Relaxed structures: P-3m1 SnSe2(0001) on P21/c As2S3(010)

12 cells of SnSe2(0001) on 3 of As2S3(010), with [1-210] along [101]; the film is strained by −0.2% and −3.9% in the plane and +2.6% along its normal. The learned potential PET-MAD placed the film on the substrate, for up to three pairs of terminations. DFT then relaxed up to 6 Å on each side of the interface, with the rest of the substrate held and the rest of the film rigid, and the same atoms of each slab alone.

The interface (48 As, 72 S, 96 Se and 48 Sn atoms), relaxed in r2SCAN+rVV10:
264
Lattice="-0.0884 11.4716 0 -12.7733 0 0 0 0 56" pbc="T T F"
S -12.666 9.723 6.832
S -8.408 9.723 6.832
S -4.15 9.723 6.832
S -12.615 4.653 6.927
S -8.357 4.653 6.927
S -4.099 4.653 6.927
As -11.175 11.314 7.508
As -6.918 11.314 7.508
As -2.66 11.314 7.508
As -11.111 3.079 7.608
As -6.853 3.079 7.608
As -2.595 3.079 7.608
S -10.304 7.175 7.832
S -6.046 7.175 7.832
S -1.788 7.175 7.832
S -12.395 1.438 8.554
S -8.138 1.438 8.554
S -3.88 1.438 8.554
As -9.024 8.818 8.81
As -4.766 8.818 8.81
As -0.508 8.818 8.81
As -9.003 5.612 8.868
As -4.746 5.612 8.868
As -0.488 5.612 8.868
S -10.543 10.385 9.457
S -6.286 10.385 9.457
S -2.028 10.385 9.457
S -10.49 4.006 9.582
S -6.232 4.006 9.582
S -1.974 4.006 9.582
S -10.749 7.484 11.639
S -6.491 7.484 11.639
S -2.233 7.484 11.639
S -10.694 1.14 11.819
S -6.436 1.14 11.819
S -2.178 1.14 11.819
As -12.223 5.888 12.369
As -7.965 5.888 12.369
As -3.707 5.888 12.369
As -12.203 2.692 12.493
As -7.945 2.692 12.493
As -3.688 2.692 12.493
S -8.847 10.07 12.637
S -4.589 10.07 12.637
S -0.331 10.07 12.637
S -10.932 4.334 13.472
S -6.674 4.334 13.472
S -2.416 4.334 13.472
As -10.119 8.428 13.616
As -5.861 8.428 13.616
As -1.603 8.428 13.616
As -10.05 0.152 13.739
As -5.792 0.152 13.739
As -1.534 0.152 13.739
S -8.609 6.875 14.29
S -4.351 6.875 14.29
S -0.093 6.875 14.29
S -8.576 1.748 14.47
S -4.318 1.748 14.47
S -0.06 1.748 14.47
S -12.802 9.724 16.444
S -8.544 9.724 16.444
S -4.286 9.724 16.444
S -12.768 4.596 16.624
S -8.511 4.596 16.624
S -4.253 4.596 16.624
As -11.328 11.32 17.174
As -7.07 11.32 17.174
As -2.812 11.32 17.174
As -11.259 3.043 17.298
As -7.001 3.043 17.298
As -2.743 3.043 17.298
S -10.446 7.137 17.441
S -6.188 7.137 17.441
S -1.93 7.137 17.441
S -12.53 1.402 18.277
S -8.273 1.402 18.277
S -4.015 1.402 18.277
As -9.174 8.779 18.42
As -4.916 8.779 18.42
As -0.658 8.779 18.42
As -9.154 5.584 18.544
As -4.897 5.584 18.544
As -0.639 5.584 18.544
S -10.684 10.332 19.094
S -6.426 10.332 19.094
S -2.168 10.332 19.094
S -10.628 3.988 19.274
S -6.371 3.988 19.274
S -2.113 3.988 19.274
S -2.479 7.528 21.248
S -2.424 1.065 21.366
S -6.771 7.546 21.41
S -6.721 1.051 21.522
S -10.966 7.541 21.465
S -10.91 1.054 21.575
As -3.931 5.896 21.929
As -3.916 2.654 21.966
As -12.457 5.9 22.038
As -12.44 2.652 22.078
As -8.186 2.678 22.098
As -8.197 5.878 22.055
S -0.537 10.051 22.38
S -4.855 10.055 22.468
S -9.07 10.05 22.625
S -2.632 4.306 22.936
S -11.219 4.307 23.121
S -6.875 4.308 23.065
As -1.89 8.425 23.256
As -1.829 0.164 23.352
As -6.079 8.37 23.415
As -6.018 0.228 23.507
As -10.349 8.36 23.498
As -10.286 0.232 23.588
S -4.531 6.769 23.929
S -4.484 1.838 24.005
S -0.417 1.797 24.043
S -0.463 6.803 23.963
S -8.794 1.87 24.132
S -8.839 6.735 24.05
Se -2.391 0.477 26.981
Se -2.414 4.284 26.982
Se -2.452 8.105 26.967
Se -12.035 10.027 27.016
Se -5.689 10.026 27.022
Se -8.806 0.442 27.12
Se -11.934 2.394 27.076
Se -5.676 2.384 27.076
Se -8.821 4.286 27.109
Se -11.973 6.179 27.058
Se -5.702 6.189 27.061
Se -8.866 8.135 27.104
Sn -0.257 0.465 28.603
Sn -3.475 2.384 28.58
Sn -0.292 4.287 28.639
Sn -3.504 6.188 28.566
Sn -0.317 8.106 28.587
Sn -3.521 10.021 28.567
Sn -6.647 0.461 28.686
Sn -9.857 2.385 28.731
Sn -6.698 4.289 28.712
Sn -9.887 6.19 28.71
Sn -6.705 8.111 28.671
Sn -9.925 10.021 28.709
Se -4.47 0.453 30.205
Se -1.348 2.364 30.203
Se -4.507 4.289 30.218
Se -1.379 6.209 30.193
Se -4.53 8.11 30.196
Se -1.396 10.015 30.18
Se -10.933 0.449 30.28
Se -7.714 2.36 30.314
Se -10.953 4.292 30.306
Se -7.746 6.215 30.303
Se -10.994 8.112 30.268
Se -7.752 10.015 30.285
Se -8.762 0.458 33.38
Se -2.375 0.458 33.38
Se -11.97 2.37 33.38
Se -5.583 2.37 33.38
Se -8.791 4.282 33.38
Se -2.405 4.282 33.38
Se -11.999 6.194 33.38
Se -5.613 6.194 33.38
Se -8.821 8.106 33.38
Se -2.434 8.106 33.38
Se -12.029 10.018 33.38
Se -5.642 10.018 33.38
Sn -6.631 0.456 34.984
Sn -0.244 0.456 34.984
Sn -9.839 2.368 34.984
Sn -3.452 2.368 34.984
Sn -6.66 4.28 34.984
Sn -0.274 4.28 34.984
Sn -9.868 6.192 34.984
Sn -3.482 6.192 34.984
Sn -6.69 8.104 34.984
Sn -0.303 8.104 34.984
Sn -9.898 10.016 34.984
Sn -3.511 10.016 34.984
Se -10.886 0.46 36.586
Se -4.499 0.46 36.586
Se -7.707 2.372 36.586
Se -1.32 2.372 36.586
Se -10.915 4.284 36.586
Se -4.528 4.284 36.586
Se -7.736 6.196 36.586
Se -1.35 6.196 36.586
Se -10.944 8.108 36.586
Se -4.558 8.108 36.586
Se -7.766 10.02 36.586
Se -1.379 10.02 36.586
Se -8.762 0.458 39.761
Se -2.375 0.458 39.761
Se -11.97 2.37 39.761
Se -5.583 2.37 39.761
Se -8.791 4.282 39.761
Se -2.405 4.282 39.761
Se -11.999 6.194 39.761
Se -5.613 6.194 39.761
Se -8.821 8.106 39.761
Se -2.434 8.106 39.761
Se -12.029 10.018 39.761
Se -5.642 10.018 39.761
Sn -6.631 0.456 41.365
Sn -0.244 0.456 41.365
Sn -9.839 2.368 41.365
Sn -3.452 2.368 41.365
Sn -6.66 4.28 41.365
Sn -0.274 4.28 41.365
Sn -9.868 6.192 41.365
Sn -3.482 6.192 41.365
Sn -6.69 8.104 41.365
Sn -0.303 8.104 41.365
Sn -9.898 10.016 41.365
Sn -3.511 10.016 41.365
Se -10.886 0.46 42.967
Se -4.499 0.46 42.967
Se -7.707 2.372 42.967
Se -1.32 2.372 42.967
Se -10.915 4.284 42.967
Se -4.528 4.284 42.967
Se -7.736 6.196 42.967
Se -1.35 6.196 42.967
Se -10.944 8.108 42.967
Se -4.558 8.108 42.967
Se -7.766 10.02 42.967
Se -1.379 10.02 42.967
Se -8.737 0.453 46.033
Se -2.35 0.453 46.033
Se -11.945 2.365 46.033
Se -5.558 2.365 46.033
Se -8.766 4.277 46.033
Se -2.38 4.277 46.033
Se -11.975 6.189 46.033
Se -5.588 6.189 46.033
Se -8.796 8.101 46.033
Se -2.409 8.101 46.033
Se -12.004 10.013 46.033
Se -5.617 10.013 46.033
Sn -6.606 0.449 47.633
Sn -0.219 0.449 47.633
Sn -9.814 2.361 47.633
Sn -3.427 2.361 47.633
Sn -6.635 4.273 47.633
Sn -0.249 4.273 47.633
Sn -9.843 6.185 47.633
Sn -3.457 6.185 47.633
Sn -6.665 8.097 47.633
Sn -0.278 8.097 47.633
Sn -9.873 10.009 47.633
Sn -3.486 10.009 47.633
Se -10.857 0.449 49.228
Se -4.47 0.449 49.228
Se -7.678 2.361 49.228
Se -1.291 2.361 49.228
Se -10.886 4.273 49.228
Se -4.499 4.273 49.228
Se -7.707 6.185 49.228
Se -1.321 6.185 49.228
Se -10.915 8.097 49.228
Se -4.529 8.097 49.228
Se -7.737 10.009 49.228
Se -1.35 10.009 49.228

The strained slab of P-3m1 SnSe2(0001) alone (96 Se and 48 Sn atoms), relaxed in r2SCAN+rVV10:
144
Lattice="-0.0884 11.4716 0 -12.7733 0 0 0 0 35.84" pbc="T T F"
Se -8.783 0.468 6.868
Se -2.396 0.468 6.868
Se -11.991 2.38 6.868
Se -5.604 2.38 6.868
Se -8.812 4.292 6.868
Se -2.425 4.292 6.868
Se -12.02 6.204 6.868
Se -5.633 6.204 6.868
Se -8.841 8.116 6.868
Se -2.455 8.116 6.868
Se -12.05 10.028 6.868
Se -5.663 10.028 6.868
Sn -6.646 0.469 8.461
Sn -0.26 0.469 8.461
Sn -9.854 2.381 8.461
Sn -3.468 2.381 8.461
Sn -6.676 4.293 8.461
Sn -0.289 4.293 8.461
Sn -9.884 6.204 8.461
Sn -3.497 6.204 8.461
Sn -6.705 8.116 8.461
Sn -0.319 8.116 8.461
Sn -9.913 10.028 8.461
Sn -3.527 10.028 8.461
Se -10.9 0.466 10.062
Se -4.514 0.466 10.062
Se -7.722 2.377 10.062
Se -1.335 2.377 10.062
Se -10.93 4.289 10.062
Se -4.543 4.289 10.062
Se -7.751 6.201 10.062
Se -1.365 6.201 10.062
Se -10.959 8.113 10.062
Se -4.573 8.113 10.062
Se -7.781 10.025 10.062
Se -1.394 10.025 10.062
Se -8.752 0.448 13.124
Se -2.366 0.448 13.124
Se -11.961 2.36 13.124
Se -5.574 2.36 13.124
Se -8.782 4.272 13.124
Se -2.395 4.272 13.124
Se -11.99 6.184 13.124
Se -5.603 6.184 13.124
Se -8.811 8.095 13.124
Se -2.425 8.095 13.124
Se -12.02 10.007 13.124
Se -5.633 10.007 13.124
Sn -6.621 0.446 14.728
Sn -0.235 0.446 14.728
Sn -9.829 2.358 14.728
Sn -3.443 2.358 14.728
Sn -6.651 4.27 14.728
Sn -0.264 4.27 14.728
Sn -9.859 6.182 14.728
Sn -3.472 6.182 14.728
Sn -6.68 8.094 14.728
Sn -0.293 8.094 14.728
Sn -9.888 10.006 14.728
Sn -3.502 10.006 14.728
Se -10.876 0.45 16.331
Se -4.489 0.45 16.331
Se -7.697 2.361 16.331
Se -1.311 2.361 16.331
Se -10.905 4.274 16.331
Se -4.519 4.274 16.331
Se -7.727 6.185 16.331
Se -1.34 6.185 16.331
Se -10.935 8.097 16.331
Se -4.548 8.097 16.331
Se -7.756 10.009 16.331
Se -1.37 10.009 16.331
Se -8.752 0.448 19.505
Se -2.366 0.448 19.505
Se -11.961 2.36 19.505
Se -5.574 2.36 19.505
Se -8.782 4.272 19.505
Se -2.395 4.272 19.505
Se -11.99 6.184 19.505
Se -5.603 6.184 19.505
Se -8.811 8.095 19.505
Se -2.425 8.095 19.505
Se -12.02 10.007 19.505
Se -5.633 10.007 19.505
Sn -6.621 0.446 21.109
Sn -0.235 0.446 21.109
Sn -9.829 2.358 21.109
Sn -3.443 2.358 21.109
Sn -6.651 4.27 21.109
Sn -0.264 4.27 21.109
Sn -9.859 6.182 21.109
Sn -3.472 6.182 21.109
Sn -6.68 8.094 21.109
Sn -0.293 8.094 21.109
Sn -9.888 10.006 21.109
Sn -3.502 10.006 21.109
Se -10.876 0.45 22.711
Se -4.489 0.45 22.711
Se -7.697 2.361 22.711
Se -1.311 2.361 22.711
Se -10.905 4.274 22.711
Se -4.519 4.274 22.711
Se -7.727 6.185 22.711
Se -1.34 6.185 22.711
Se -10.935 8.097 22.711
Se -4.548 8.097 22.711
Se -7.756 10.009 22.711
Se -1.37 10.009 22.711
Se -8.727 0.443 25.777
Se -2.341 0.443 25.777
Se -11.936 2.355 25.777
Se -5.549 2.355 25.777
Se -8.757 4.267 25.777
Se -2.37 4.267 25.777
Se -11.965 6.179 25.777
Se -5.578 6.179 25.777
Se -8.787 8.091 25.777
Se -2.4 8.091 25.777
Se -11.995 10.003 25.777
Se -5.608 10.003 25.777
Sn -6.596 0.439 27.377
Sn -0.21 0.439 27.377
Sn -9.804 2.351 27.377
Sn -3.418 2.351 27.377
Sn -6.626 4.263 27.377
Sn -0.239 4.263 27.377
Sn -9.834 6.174 27.377
Sn -3.447 6.174 27.377
Sn -6.655 8.086 27.377
Sn -0.269 8.086 27.377
Sn -9.863 9.998 27.377
Sn -3.477 9.998 27.377
Se -10.847 0.439 28.972
Se -4.461 0.439 28.972
Se -7.668 2.351 28.972
Se -1.282 2.351 28.972
Se -10.877 4.263 28.972
Se -4.49 4.263 28.972
Se -7.698 6.174 28.972
Se -1.311 6.174 28.972
Se -10.906 8.086 28.972
Se -4.519 8.086 28.972
Se -7.728 9.998 28.972
Se -1.341 9.998 28.972
